Relaxed structures: amorphous Sn58In24Ga18 oxide

A learned potential made each cell by melting and quenching, and DFT then relaxed it at 0 K.

A cell of the glass, with its volume free (Ga7In9O66Sn21), relaxed in r2SCAN+rVV10:
103
Lattice="10.9298 0 0 0 10.9298 0 0 0 10.9298" pbc="T T T"
Sn 3.757 9.817 0.194
O 10.119 0.217 0.295
O 5.457 8.73 0.262
Sn 7.68 1.166 0.513
In 2.09 2.082 0.507
Ga 4.808 2.583 0.509
O 4.463 6.134 0.587
O 1.761 5.881 0.883
Ga 9.471 9.467 0.893
O 0.201 2.827 1.086
O 9.711 5.656 1.111
O 7.622 10.123 1.06
O 6.441 2.482 1.338
O 2.741 8.298 1.323
O 10.87 8.266 1.264
Sn 6.154 5.587 1.549
Sn 0.406 4.672 1.782
O 1.622 0.481 1.863
O 4.484 10.402 2.013
O 3.768 2.157 2.083
O 7.225 7.27 2.087
Sn 10.656 1.144 2.232
O 8.72 1.633 2.187
Sn 5.977 8.91 2.235
Sn 3.298 6.433 2.3
O 7.409 4.67 2.782
O 4.623 4.871 2.767
O 9.963 10.161 2.806
O 1.99 4.194 2.952
In 8.781 6.164 3.135
In 0.799 8.553 3.131
O 4.701 7.672 3.219
Sn 3.138 0.328 3.351
In 7.436 2.702 3.382
O 10.484 4.979 3.568
O 2.102 6.998 3.813
O 6.929 9.659 3.816
O 0.043 2.145 3.937
Sn 4.118 3.232 3.882
O 5.718 1.721 3.99
O 9.889 7.815 4.112
O 2.067 9.731 4.123
Sn 8.852 9.678 4.456
O 2.879 1.834 4.576
Sn 1.061 4.047 4.759
O 4.328 10.348 4.818
O 8.54 3.203 5.076
In 3.525 8.305 5.067
Sn 6.054 0.166 5.214
O 5.596 4.009 5.246
O 8.028 0.492 5.29
O 3.012 4.303 5.308
O 8.259 6.06 5.354
In 9.945 1.672 5.67
Ga 9.968 6.684 5.742
O 10.359 10.38 5.656
Ga 7.395 4.351 5.935
O 0.477 5.582 6.015
O 5.348 8.345 6.218
O 8.24 8.694 6.183
O 0.718 2.854 6.385
Sn 4.41 4.797 6.712
O 3.438 6.528 6.693
Ga 6.916 7.449 6.656
O 6.393 5.623 6.983
O 2.324 8.645 7.059
O 5.986 0.768 7.204
O 10.52 7.715 7.173
Sn 9.748 9.523 7.372
O 3.951 3.03 7.638
O 7.246 3.263 7.578
O 9.63 1.496 7.687
In 1.413 6.58 7.686
O 2.834 0.925 7.833
Sn 1.929 2.849 7.93
Sn 7.711 1.385 8.219
In 4.45 7.782 8.153
Sn 2.16 10.088 8.339
O 6.551 7.748 8.525
O 8.349 10.317 8.527
O 0.181 10.403 8.533
O 2.004 4.727 8.619
O 8.59 5.434 8.616
Sn 4.696 1.337 8.686
O 4.793 5.413 8.803
Sn 6.709 4.677 8.967
O 4.172 9.796 9
Ga 10.369 1.047 9.471
O 1.027 2.016 9.54
O 2.799 7.116 9.477
O 0.121 6.815 9.608
O 5.733 2.889 9.709
O 6.451 0.475 9.808
In 6.99 9.271 9.821
O 8.693 2.003 9.948
Ga 3.349 5.303 10.026
Sn 9.163 6.345 10.238
O 1.88 9.694 10.31
O 8.754 8.281 10.501
O 3.85 0.989 10.578
O 3.343 3.634 10.837
O 7.211 5.389 10.795
Sn 1.368 7.72 10.861

A cell of the glass, with its volume free (Ga6In8O63Sn21), relaxed in r2SCAN+rVV10:
98
Lattice="10.7608 0 0 0 10.7608 0 0 0 10.7608" pbc="T T T"
O 3.502 5.067 0.003
O 1.063 0.964 0.095
Sn 2.667 7.454 0.149
O 3.772 1.813 0.398
O 6.191 3.359 0.509
Sn 6.182 7.788 0.483
O 9.107 6.062 0.608
O 2.438 9.479 0.595
O 9.116 2.956 0.658
Sn 7.857 4.531 0.673
O 1.044 6.279 0.689
Ga 4.987 4.661 1.028
O 6.307 5.929 1.155
Ga 0.396 10.321 1.195
O 9.379 0.18 1.29
O 6.614 0.834 1.293
In 2.046 4.378 1.437
O 7.578 8.987 1.396
O 4.975 8.874 1.634
Sn 10.233 6.458 2.111
O 2.998 7.254 2.18
In 8.398 1.78 2.341
In 3.627 1.855 2.518
O 4.16 3.995 2.507
O 1.744 2.639 2.602
Sn 3.093 9.307 2.631
Sn 6.313 10.068 2.65
O 7.881 3.906 2.752
O 0.532 4.91 2.841
O 1.287 10.334 2.846
O 4.35 0.03 3.115
O 0.5 7.733 3.234
O 10.09 1.63 3.634
O 7.228 0.741 3.798
O 8.996 6.419 3.779
Sn 0.391 3.266 3.934
Ga 2.128 6.822 3.894
O 6.186 8.878 4.244
O 5.982 5.734 4.333
O 4.09 2.28 4.543
O 2.955 5.3 4.515
O 2.835 8.491 4.495
Sn 4.658 4.281 4.616
Sn 7.784 4.924 4.599
O 9.284 9.357 4.662
In 0.068 0.024 4.773
O 9.537 3.9 5.045
Sn 10.248 7.583 5.087
In 6.126 1.373 5.37
O 0.873 6.185 5.361
O 6.364 3.424 5.515
O 2.09 0.222 5.64
Sn 7.447 8.785 5.691
O 1.101 2.934 5.798
Sn 2.92 1.941 6.348
O 8.715 7.4 6.274
Ga 2.286 5.403 6.366
O 9.95 0.937 6.531
O 3.662 3.872 6.502
O 0.596 8.733 6.471
Sn 2.583 9.145 6.45
O 7.947 5.046 6.743
O 3.144 7.073 6.737
O 7.059 10.521 6.674
O 4.69 0.972 6.77
Sn 9.809 2.923 6.755
O 6.47 7.683 7.195
O 7.922 2.303 7.375
O 4.363 9.18 7.386
Ga 8.559 0.454 7.792
Sn 6.715 3.917 7.845
Sn 4.706 7.226 7.941
Ga 5.524 10.532 7.964
O 1.911 4.884 8.069
O 5.151 5.291 8.192
In 8.089 6.719 8.235
O 9.116 9.43 8.319
O 2.56 1.986 8.405
O 1.801 10.009 8.387
O 10.212 3.603 8.536
O 10.097 6.865 8.551
Sn 0.23 8.689 8.635
O 5.388 2.715 8.801
In 3.551 3.893 8.838
O 1.801 7.425 9.156
O 7.011 0.238 9.268
O 9.475 0.849 9.405
O 7.651 4.896 9.403
In 0.491 5.468 9.425
O 4.589 10.712 9.599
Sn 2.676 0.444 9.799
O 7.415 8.118 9.755
O 4.532 7.548 9.983
Sn 10.493 2.336 10.125
Sn 5.71 1.514 10.428
Sn 8.552 9.865 10.426
O 1.068 3.735 10.518
O 10.466 9.029 10.675

A cell of the glass, with its volume free (Ga7In9O66Sn21), relaxed in r2SCAN+rVV10:
103
Lattice="10.9387 0 0 0 10.9387 0 0 0 10.9387" pbc="T T T"
In 5.648 5.999 0.131
In 3.939 3.014 0.263
Ga 4.153 9.047 0.28
O 8.857 8.129 0.479
In 9.437 6.122 0.635
O 0.528 6.723 0.672
O 2.789 7.865 0.862
O 10.861 1.221 0.974
Ga 9.061 0.587 1.138
O 7.562 5.253 1.076
O 7.644 1.996 1.228
O 2.903 4.45 1.378
Sn 0.919 8.756 1.472
Sn 5.885 0.532 1.641
O 7.574 10.392 1.587
Sn 0.974 3.978 1.847
O 4.755 9.776 1.906
O 4.506 1.928 1.977
O 10.11 4.66 2.149
O 10.136 9.895 2.094
O 5.134 5.969 2.19
O 1.819 10.346 2.305
Sn 8.47 8.784 2.422
O 8.99 6.865 2.771
Sn 0.376 0.665 2.907
O 6.695 8.015 2.91
O 9.358 1.281 2.989
O 1.463 5.565 3.089
Sn 3.426 5.654 3.069
O 1.154 2.532 3.216
In 7.085 5.649 3.263
O 0.518 7.917 3.338
O 6.556 3.613 3.412
Ga 7.832 2.248 3.452
O 6.398 0.901 3.674
Sn 10.494 5.973 3.836
Sn 5.114 8.845 3.754
In 4.776 2.497 4.044
O 3.852 7.284 4.321
O 3.489 4.154 4.408
O 8.767 5.053 4.559
O 8.956 8.964 4.582
O 4.113 10.225 4.673
O 0.529 10.831 4.831
O 2.887 1.575 4.903
Sn 0.012 8.866 5.036
O 0.269 4.523 5.108
O 6.346 6.679 5.09
Sn 1.703 3.154 5.249
O 8.153 2.124 5.313
O 6.484 9.536 5.302
Ga 7.597 8.051 5.577
Sn 2.52 10.706 5.634
O 10.563 7.029 5.714
Sn 6.732 0.527 5.838
Sn 9.373 3.701 5.891
O 5.488 2.074 6.01
O 10.777 2.22 6.02
Sn 4.61 6.584 6.199
O 1.663 8.952 6.233
O 2.746 5.911 6.662
O 2.126 3.189 7.166
O 7.847 4.277 7.153
O 5.032 4.886 7.225
O 8.139 0.378 7.31
In 0.808 6.441 7.313
O 7.891 7.488 7.251
In 10.173 0.811 7.352
O 10.247 4.813 7.543
O 4.966 8.013 7.469
O 2.504 0.246 7.61
In 6.158 3.187 7.654
O 5.63 0.26 7.886
O 10.529 9.82 7.987
Sn 3.255 4.462 8.11
Sn 8.549 5.864 8.216
In 1.621 9.522 8.635
O 1.88 7.543 8.746
Ga 6.293 7.884 8.72
O 4.338 2.76 8.828
O 10.84 2.029 8.939
Sn 3.988 0.722 8.972
O 1.384 5.067 9.002
O 9.932 7.096 9.072
Sn 7.205 0.298 9.201
O 7.403 2.358 9.208
Ga 10.848 3.897 9.158
O 7.499 9.239 9.152
O 6.923 6.178 9.325
Sn 9.5 9.027 9.694
O 3.39 9.912 9.788
O 3.759 5.477 9.893
O 9.203 4.511 10.005
O 8.978 0.105 10.216
O 2.701 1.494 10.421
Sn 2.092 6.469 10.391
O 5.595 0.519 10.545
Ga 0.885 1.647 10.463
O 5.39 7.953 10.461
O 0.455 9.411 10.511
O 5.695 3.925 10.803
O 0.802 3.5 10.877
Sn 7.602 3.515 10.888

A cell of the glass, with its volume free (Ga6In8O63Sn21), relaxed in r2SCAN+rVV10:
98
Lattice="10.8423 0 0 0 10.8423 0 0 0 10.8423" pbc="T T T"
Sn 1.281 8.789 0.059
O 10.44 9.898 0.493
O 5.715 2.413 0.692
O 2.598 3.432 0.916
O 6.213 6.716 0.87
O 4.864 10.569 0.877
O 2.008 10.651 1.042
Ga 1.736 5.387 1.054
O 1.022 7.231 1.323
Sn 0.251 0.81 1.382
Sn 4.295 7.336 1.465
O 7.975 9.071 1.723
O 8.479 3.404 1.777
O 3.392 5.653 1.93
O 9.138 6.282 2.083
Sn 6.819 2.63 2.326
Sn 3.537 10.571 2.398
Sn 7.406 7.095 2.621
Sn 3.405 3.546 2.704
O 0.888 4.926 2.671
O 0.554 2.225 2.808
O 3.186 8.578 2.785
O 9.737 0.33 2.88
O 5.577 7.88 2.947
O 5.418 3.863 3.023
In 9.93 3.885 3.048
Sn 10.813 6.695 3.148
O 3.434 1.59 3.155
Ga 8.953 9.534 3.266
O 7.086 1.093 3.475
O 10.597 8.634 3.547
O 1.524 10.562 3.864
O 4.656 10.353 4.116
O 6.956 5.713 4.188
O 8.071 8.205 4.225
Sn 0.004 1.067 4.489
O 3.417 3.999 4.605
O 9.889 5.429 4.583
O 1.402 7.006 4.641
Sn 4.463 8.382 4.581
O 4.158 6.39 4.813
Ga 1.183 8.908 4.763
O 9.54 2.654 4.96
Sn 5.415 4.643 5.011
In 3.183 0.53 5.187
In 7.681 1.353 5.42
O 9.335 10.79 5.538
Sn 2.48 5.638 5.632
O 2.84 9.162 5.741
O 6.119 2.851 5.768
O 1.179 4.111 5.757
O 1.352 1.275 5.909
In 7.545 6.874 5.871
O 5.82 8.225 6.01
Sn 10.14 4.236 6.27
O 0.405 9.003 6.572
O 8.35 4.903 6.69
O 6.376 0.134 6.778
O 5.965 5.541 6.819
O 3.767 1.515 6.867
O 3.533 4.488 7.015
Ga 9.534 9.604 7.005
In 2.152 2.787 7.101
O 2.822 6.898 7.344
O 8.146 8.392 7.264
Sn 5.573 1.848 7.522
O 7.74 2.096 7.721
Sn 2.11 8.733 7.734
Sn 6.148 9.175 7.735
O 10.619 2.477 7.761
O 10.813 5.106 8.043
O 4.131 9.443 8.05
Sn 4.449 5.897 8.158
Sn 7.57 4.116 8.329
O 5.673 3.58 8.678
O 9.37 10.406 8.704
O 5.74 7.401 8.789
Sn 9.226 1.495 9.073
O 2.252 3.002 9.143
O 0.766 7.781 9.225
O 1.844 10.065 9.257
O 4.856 1.231 9.39
O 7.991 5.675 9.396
Sn 0.35 3.554 9.466
In 10.044 6.433 9.485
O 9.013 3.404 9.614
O 6.604 9.85 9.689
In 3.812 10.254 9.905
O 4.008 5.409 10.008
Ga 6.975 6.999 10.08
In 4.094 3.325 10.229
O 8.648 7.851 10.162
O 10.805 1.761 10.498
Ga 6.146 0.752 10.723
O 0.365 5.076 10.703
Sn 8.504 9.708 10.691
O 8.052 0.861 10.787
O 3.335 8.305 10.829

A cell of the glass, with its volume free (Ga7In9O66Sn21), relaxed in r2SCAN+rVV10:
103
Lattice="10.9076 0 0 0 10.9076 0 0 0 10.9076" pbc="T T T"
O 2.354 2.631 0.073
O 1.529 8.08 0.202
O 4.756 10.038 0.267
O 4.134 7.413 0.64
Ga 4.115 3.107 0.711
Sn 0.154 6.611 0.891
Sn 3.04 9.143 0.981
O 10.518 2.242 1.141
O 7.691 9.029 1.052
Sn 6.462 10.669 1.059
O 5.317 1.667 1.217
Sn 1.402 1.364 1.315
O 9.068 6.048 1.303
Sn 7.041 2.844 1.619
O 5.665 4.217 1.563
O 1.301 5.194 1.682
Sn 5.19 6.098 1.691
Sn 9.684 9.552 1.661
O 7.931 1.022 1.954
O 0.406 10.66 2.293
O 10.743 7.947 2.449
O 2.888 0.379 2.45
O 3.632 3.162 2.568
O 6.791 6.819 2.579
O 8.398 3.648 2.797
O 2.756 8.808 2.979
O 1.29 2.602 3.104
O 5.829 10.59 3.08
Sn 4.457 1.407 3.196
Sn 8.343 5.576 3.217
O 3.816 5.888 3.155
In 10.191 2.694 3.284
Sn 2.205 4.484 3.276
O 8.573 9.802 3.405
O 6.279 2.298 3.634
Ga 1.576 10.233 3.678
In 7.052 8.465 3.963
Sn 7.642 0.604 4.144
O 10.223 4.848 4.182
O 8.755 7.228 4.227
O 1.578 6.425 4.365
Sn 10.724 7.362 4.435
O 9.515 1.188 4.526
Sn 3.329 7.458 4.456
O 7.028 5.027 4.754
O 5.332 7.645 4.753
O 0.544 9.112 4.941
O 1.626 0.405 5.178
O 4.208 1.361 5.185
O 2.324 4.014 5.224
Ga 6.533 3.273 5.261
O 6.771 9.995 5.545
O 3.138 9.051 5.747
O 7.445 1.823 5.887
Sn 5.771 6.042 6.105
In 4.635 10.453 6.058
In 2.273 2.102 6.151
O 0.128 2.696 6.188
Sn 10.634 4.634 6.2
O 3.741 6.359 6.153
O 5.203 4.034 6.254
O 10.369 6.682 6.299
O 7.239 7.393 6.598
Sn 1.422 9.882 6.658
In 9.478 1.405 6.794
Ga 2.702 5.029 6.796
O 8.789 4.735 7.067
Ga 8.849 6.717 7.416
O 2.88 0.213 7.534
O 1.055 5.073 7.604
Sn 7.256 9.269 7.571
O 10.856 10.903 7.574
O 2.975 3.401 7.806
O 8.091 0.181 7.942
O 9.063 8.512 7.951
O 5.528 10.373 7.955
O 5.718 5.763 8.158
O 1.029 8.546 8.158
O 6.859 2.925 8.358
In 4.954 3.699 8.445
Ga 6.583 1.081 8.719
O 9.658 2.546 8.769
O 3.152 6.189 8.857
Sn 8.37 4.068 8.973
O 8.614 6.04 9.242
O 3.584 8.698 9.231
In 10.37 9.549 9.152
O 4.802 1.572 9.277
Ga 1.878 7.426 9.333
O 6.667 8.299 9.336
Sn 3.781 10.749 9.343
Sn 4.924 7.11 9.501
In 2.027 4.345 9.65
O 0.688 5.909 9.997
O 4.139 4.365 10.298
O 7.285 0.613 10.371
In 9.216 1.575 10.593
O 6.268 6.226 10.839
Sn 7.96 7.287 10.763
O 9.835 8.098 10.805
O 2.249 10.755 10.784
O 8.031 3.363 10.86
O 10.08 10.642 10.865

A cell of the glass, with its volume free (Ga7In9O66Sn21), relaxed in r2SCAN+rVV10:
103
Lattice="11.0319 0 0 0 11.0319 0 0 0 11.0319" pbc="T T T"
O 1.702 4.173 0.043
In 8.513 7.955 0.007
Sn 5.59 6.577 0.116
O 4.402 8.198 0.232
Sn 9.415 1.005 0.324
Sn 10.656 4.204 0.293
O 8.395 9.974 0.519
O 4.875 0.197 0.598
O 6.833 4.52 0.62
Sn 2.086 2.213 0.813
O 4.276 5.282 0.806
Sn 0.461 8.893 0.793
O 9.454 5.684 1.136
O 0.098 2.339 1.191
Ga 6.555 0.52 1.325
O 0.999 6.948 1.271
O 10.739 10.711 1.317
O 7.067 7.079 1.417
Sn 5.197 3.581 1.583
In 3.562 9.979 1.555
In 2.403 5.367 1.715
O 9.777 8.262 1.933
O 2.29 0.625 1.971
O 3.27 3.28 2.082
O 8.601 0.968 2.244
Sn 7.747 5.307 2.25
O 6.107 2.022 2.488
O 6.683 10.051 2.457
O 0.437 4.698 2.556
O 1.495 9.267 2.591
Sn 8.721 9.955 2.616
Sn 10.581 6.552 2.685
Ga 0.696 0.038 2.878
O 8.678 3.59 2.884
O 5.93 4.803 3.158
O 3.29 6.559 3.18
O 3.996 9.32 3.451
O 8.798 6.221 3.755
Sn 7.644 2.159 3.879
O 10.262 10.319 3.912
In 10.682 3.351 3.96
O 0.759 1.519 4.113
Sn 2.426 8.21 4.085
O 0.577 7.188 4.313
O 5.989 7.454 4.282
In 5.883 9.637 4.291
Sn 4.73 5.911 4.525
O 8.184 8.829 4.564
O 7.743 0.349 4.668
O 3.892 1.075 4.991
O 3.755 4.35 5.181
O 9.123 2.86 5.344
Sn 7.661 7.01 5.337
O 1.87 9.809 5.299
Sn 2.023 0.828 5.524
O 0.398 4.668 5.496
Ga 9.405 9.874 5.503
O 6.404 2.544 5.556
O 3.307 7.139 5.669
Ga 10.852 6.552 5.928
Sn 4.43 2.712 5.998
O 6.23 5.591 6.101
O 5.691 10.319 6.151
O 9.127 5.906 6.369
O 10.442 8.499 6.375
O 2.353 2.475 6.602
In 7.116 0.828 6.704
Ga 1.285 3.931 6.937
Ga 0.887 9.457 6.881
Sn 8.966 3.961 7.043
O 9.046 10.873 6.984
O 0.714 0.278 7.053
O 7.224 7.848 7.163
O 0.781 6.352 7.493
Sn 2.801 6.727 7.555
O 10.769 3.13 7.679
O 2.741 4.697 7.923
O 2.072 8.648 7.949
In 5.834 9.324 7.905
Sn 10.139 1.178 7.999
O 8.322 2.232 7.982
O 4.833 2.598 7.997
Sn 6.374 6.22 8.064
O 4.6 7.517 8.182
O 7.674 4.705 8.426
O 6.587 0.106 8.6
O 4.125 10.164 8.87
Sn 3.803 3.739 9.371
O 5.13 5.302 9.39
Ga 0.422 6.695 9.39
In 4.928 0.876 9.641
O 10.479 5.233 9.642
O 2.298 6.814 9.659
Sn 3.207 8.659 9.698
O 10.478 0.482 9.757
O 6.922 7.305 9.774
In 7.341 3.215 9.941
O 2.864 2.002 9.984
O 10.511 8.132 10.181
O 5.224 2.857 10.612
O 9.29 2.963 10.618
O 7.39 1.312 10.897
O 2.088 9.661 10.975
